Relaxed structures from a DFT study of Ta2P (Pnnm)

They can include metastable forms and reference structures, such as a clean host or a free molecule. Learned potentials proposed many of the starting structures, and made any amorphous part.

A crystal (Ta2P), relaxed in rev-vdW-DF2:
{"group": "Pnnm", "cell": {"a": 11.585, "b": 14.481, "c": 3.402}, "sites": [["P", "4g", 0.078, 0.7051, 0.5], ["P", "4g", 0.1845, 0.152, 0.5], ["P", "4g", 0.2446, 0.4171, 0], ["Ta", "4g", 0.0298, 0.8905, 0.5], ["Ta", "4g", 0.0784, 0.2549, 0], ["Ta", "4g", 0.0868, 0.4202, 0.5], ["Ta", "4g", 0.1221, 0.5773, 0], ["Ta", "4g", 0.1509, 0.023, 0], ["Ta", "4g", 0.1965, 0.7953, 0]]}
